Relaxed surfaces of W2Nb3Si3C (C2/m)

Miller indices refer to the conventional cell with roughly a = 7.5 Å, b = 12.9 Å, c = 5.3 Å, beta = 90.0°. A slab's termination, or an adsorbate's site, needn't be the most stable one. Unless it was free, the lattice is the bulk crystal's, which may come from another functional.

A (201) slab (8 C, 24 Nb, 24 Si and 16 W atoms), relaxed in r2SCAN+rVV10 with the first 26 atoms held:
72
Lattice="9.1094 0 0 0.0965 9.1089 0 0 0 26.6614" pbc="T T F"
W 9.109 9.013 11.065
W 9.077 2.988 11.95
C 6.081 6.016 11.95
Nb 8.277 6.081 11.92
Nb 6.168 8.212 11.92
W 3.084 9.045 11.95
Nb 5.993 3.821 11.979
Nb 3.885 5.952 11.979
W 3.052 3.02 12.834
Si 4.908 1.239 13.035
Si 1.291 4.894 13.035
Si 1.008 0.997 13.192
Nb 7.523 1.433 13.469
C 4.518 4.47 13.469
Nb 1.512 7.508 13.469
Si 8.028 7.943 13.747
Si 7.745 4.046 13.904
Si 4.128 7.702 13.904
W 5.984 5.921 14.104
Nb 2.867 0.729 15.019
Nb 0.759 2.86 15.019
C 2.955 2.924 14.989
Nb 5.151 2.989 14.959
Nb 3.043 5.119 14.959
W 9.068 5.953 14.989
W 6.048 9.004 14.989
Si 4.834 4.783 7.527
C 1.715 1.697 7.582
Nb 7.473 4.913 7.572
Nb 4.992 7.42 7.572
Si 4.739 0.98 7.798
Si 1.03 4.729 7.798
W 2.985 2.953 8.331
Nb 2.107 0.031 8.789
Nb 0.053 2.107 8.789
W 6.13 3.017 8.848
W 3.082 6.097 8.848
C 9.128 9.032 8.78
Nb 9.115 6.866 9.036
Nb 6.962 9.041 9.036
W 6.161 6.096 9.654
Si 8.057 4.283 9.992
Si 4.369 8.011 9.992
Si 4.226 4.182 10.13
Nb 4.509 1.527 10.433
Nb 1.574 4.493 10.433
C 7.629 7.549 10.437
Si 1.897 1.877 10.699
Si 7.171 1.71 10.825
Si 1.786 7.153 10.825
W 9.107 9.011 15.848
Si 7.257 1.796 16.055
Si 1.873 7.237 16.055
Si 7.105 7.03 16.215
C 1.395 1.38 16.514
Nb 7.463 4.407 16.464
Nb 4.486 7.416 16.464
Si 4.843 4.792 16.788
W 2.93 2.899 17.093
Si 4.53 0.903 17.254
Si 0.951 4.52 17.254
Nb 8.982 2.042 17.905
Nb 9.06 6.829 17.932
Nb 2.137 8.96 17.905
Nb 6.925 8.987 17.932
W 6.04 2.844 18.045
W 2.908 6.009 18.045
C 9.071 8.975 18.23
W 6.133 6.068 18.432
Si 8.056 4.377 19.01
Si 4.462 8.009 19.01
Si 4.191 4.147 19.09

A (010) slab (4 C, 12 Nb, 12 Si and 8 W atoms), relaxed in RPBE:
36
Lattice="5.4122 0 0 -0.0307 7.4338 0 0 0 26.4464" pbc="T T F"
Si 1.269 2.169 7.368
Si 4.112 5.265 7.368
Nb 2.706 0 7.834
W 0 0 7.934
Nb 4.047 2.776 8.43
Nb 1.335 4.658 8.43
C -0.015 3.717 9.94
Si 4.098 0.625 9.988
W 1.332 2.051 10.022
C 2.691 3.717 9.964
W 4.049 5.383 10.022
Si 1.284 6.809 9.988
Nb 4.039 2.802 11.468
Nb 1.342 4.632 11.468
W 0 0 12.151
Nb 2.706 0 12.165
Si 1.263 2.218 12.592
Si 4.118 5.216 12.592
Si 4.134 1.499 13.855
Si 1.248 5.935 13.855
W -0.015 3.717 14.295
Nb 2.691 3.717 14.282
Nb 1.358 0.915 14.978
Nb 4.024 6.519 14.978
W 4.065 1.666 16.424
W 1.317 5.768 16.424
C 0 0 16.506
C 2.706 0 16.482
Si 1.299 3.092 16.459
Si 4.082 4.341 16.459
Nb 1.35 0.941 18.016
Nb 4.031 6.493 18.016
W -0.015 3.717 18.513
Nb 2.691 3.717 18.612
Si 4.128 1.548 19.078
Si 1.254 5.886 19.078

A (010) slab with CO added as an adsorbate (5 C, 12 Nb, 1 O, 12 Si and 8 W atoms), relaxed in RPBE with the first 24 atoms held:
38
Lattice="5.4122 0 0 -0.0307 7.4338 0 0 0 26.4464" pbc="T T F"
Si 1.269 2.169 6.118
Si 4.112 5.265 6.118
Nb 2.706 0 6.584
W 0 0 6.684
Nb 4.047 2.776 7.18
Nb 1.335 4.658 7.18
Si 4.098 0.625 8.738
C -0.015 3.717 8.69
C 2.691 3.717 8.714
Si 1.284 6.809 8.738
W 1.332 2.051 8.772
W 4.049 5.383 8.772
Nb 4.039 2.802 10.218
Nb 1.342 4.632 10.218
W 0 0 10.901
Nb 2.706 0 10.915
Si 1.263 2.218 11.342
Si 4.118 5.216 11.342
Si 4.134 1.499 12.605
Si 1.248 5.935 12.605
W -0.015 3.717 13.045
Nb 2.691 3.717 13.032
Nb 1.358 0.915 13.728
Nb 4.024 6.519 13.728
C 2.706 0 15.22
W 4.071 1.691 15.197
Si 1.403 3.085 15.215
Si 3.978 4.349 15.215
W 1.311 5.742 15.197
C 0 0 15.263
Nb 1.37 0.929 16.748
Nb 4.012 6.504 16.749
W -0.015 3.716 17.308
Nb 2.691 3.717 17.443
Si 4.055 1.499 17.807
Si 1.326 5.934 17.807
C -0.012 3.714 19.321
O -0.011 3.713 20.491
